Relaxed surfaces of Sb5Se5S2 (C2/m)

Miller indices refer to the conventional cell with roughly a = 13.6 Å, b = 4.2 Å, c = 12.4 Å, beta = 105.6°. A slab's termination, or an adsorbate's site, needn't be the most stable one. Unless it was free, the lattice is the bulk crystal's, which may come from another functional.

A (201) slab (12 S, 30 Sb and 30 Se atoms), relaxed in r2SCAN+rVV10 with the first 28 atoms held:
72
Lattice="8.3854 0 0 -2.0964 15.269 0 0 0 28.7848" pbc="T T F"
Se 2.096 0.764 11.514
Se 6.289 0.764 11.514
Se 0 9.777 12.206
Se 4.193 9.777 12.206
Se 0 3.522 12.898
Se 4.193 3.522 12.898
Sb 2.096 11.509 13.154
Sb 6.289 11.509 13.154
Se 0 13.364 13.877
Se 4.193 13.364 13.877
Sb 0 1.065 13.961
Sb 4.193 1.065 13.961
S 2.096 6.906 14.075
S 6.289 6.906 14.075
Sb 2.096 4.286 14.738
Sb 6.289 4.286 14.738
S 2.096 1.665 15.401
S 6.289 1.665 15.401
Sb 0 7.506 15.516
Sb 4.193 7.506 15.516
Se 2.096 10.476 15.6
Se 6.289 10.476 15.6
Sb 0 12.331 16.322
Sb 4.193 12.331 16.322
Se 0 5.049 16.579
Se 4.193 5.049 16.579
Se 2.096 14.063 17.271
Se 6.289 14.063 17.271
Se 2.112 4.941 7.64
Se 6.248 4.999 7.582
Se -0.003 14.556 7.847
Sb 4.172 6.537 7.948
Se 4.185 14.38 7.877
Sb -0.053 6.718 8.07
S -0.031 2.446 8.792
S 4.22 2.411 8.799
Se 2.002 9.027 8.831
Se 6.415 8.992 8.819
Sb 4.192 11.991 9.058
Sb -1.967 15.099 9.539
Sb 1.952 15.118 9.539
Sb 0.055 10.739 9.64
Sb 2.088 3.12 10.119
Sb 6.295 3.043 10.263
S 2.213 12.484 10.46
S 6.142 12.52 10.466
Se -0.009 6.118 10.593
Se 4.19 6.151 10.554
Sb 2.196 7.961 11.229
Sb 6.218 7.957 11.223
Se 2.056 7.887 17.809
Se 6.401 7.878 17.839
Sb 2.051 0.463 17.938
Sb 6.237 0.483 18.517
Se 0.051 2.406 18.781
Se 4.177 2.428 18.895
Sb 6.619 5.517 18.945
Sb 2.145 5.546 19.01
S -0.026 11.392 19.131
S 4.174 11.533 19.191
Sb -0.013 9.136 19.785
Sb 4.147 8.589 19.923
S 0.089 5.886 20.508
S 4.01 6.157 20.597
Se -0.098 14.953 20.766
Se 4.147 14.895 20.885
Sb 2.739 12.009 21.125
Sb 5.65 11.952 21.108
Sb 0.649 1.909 21.224
Sb 3.587 1.724 21.276
Se 2.249 9.402 21.643
Se 6.136 9.361 21.641

A (201) slab (12 S, 30 Sb and 30 Se atoms), relaxed in r2SCAN+rVV10 with the first 30 atoms held:
72
Lattice="8.3854 0 0 -2.0964 15.269 0 0 0 29.4768" pbc="T T F"
Se 2.096 0.764 11.514
Se 6.289 0.764 11.514
Se 0 9.777 12.206
Se 4.193 9.777 12.206
Se 0 3.522 12.898
Se 4.193 3.522 12.898
Sb 2.096 11.509 13.154
Sb 6.289 11.509 13.154
Se 0 13.364 13.877
Se 4.193 13.364 13.877
Sb 0 1.065 13.961
Sb 4.193 1.065 13.961
S 2.096 6.906 14.075
S 6.289 6.906 14.075
Sb 2.096 4.286 14.738
Sb 6.289 4.286 14.738
S 2.096 1.665 15.401
S 6.289 1.665 15.401
Sb 0 7.506 15.516
Sb 4.193 7.506 15.516
Se 2.096 10.476 15.6
Se 6.289 10.476 15.6
Sb 0 12.331 16.322
Sb 4.193 12.331 16.322
Se 0 5.049 16.579
Se 4.193 5.049 16.579
Se 2.096 14.063 17.271
Se 6.289 14.063 17.271
Se 2.096 7.807 17.963
Se 6.289 7.807 17.963
Se 6.271 4.994 7.713
Se 4.188 14.738 7.802
Se -0.025 14.409 7.911
Sb -0.312 6.783 8.162
Sb 4.165 7.134 8.262
Se 6.257 8.763 8.703
Sb 4.076 12.23 8.68
S 0.135 2.511 8.85
Se 2.305 9.046 8.811
S 4.093 2.621 8.857
Sb 0.047 12.122 9.138
Sb 6.252 15.255 9.643
Sb 4.269 0.111 9.678
Sb 6.32 3.39 9.987
S 6.063 12.475 10.189
S 2.3 12.657 10.355
Sb 2.082 3.137 10.453
Se 0.072 6.13 10.606
Se 4.145 6.147 10.638
Sb 2.099 8.083 11.228
Sb 6.257 8.074 11.465
Sb 6.321 0.497 18.012
Sb 2.094 0.488 18.249
Se 0.048 2.424 18.839
Se 4.12 2.441 18.87
Sb 2.11 5.434 19.024
S -0.204 11.183 19.122
S 4.419 11.365 19.288
Sb 6.259 5.181 19.489
Sb -0.076 8.461 19.799
Sb 4.23 8.585 19.834
Sb 2.049 11.718 20.339
S 0.1 5.95 20.62
S 4.058 6.06 20.627
Se -0.209 14.794 20.665
Sb 6.406 11.611 20.796
Se 4.225 15.077 20.774
Sb 0.028 1.437 21.215
Sb 4.505 1.788 21.315
Se 2.121 9.431 21.566
Se 6.293 9.102 21.674
Se 6.307 3.577 21.764
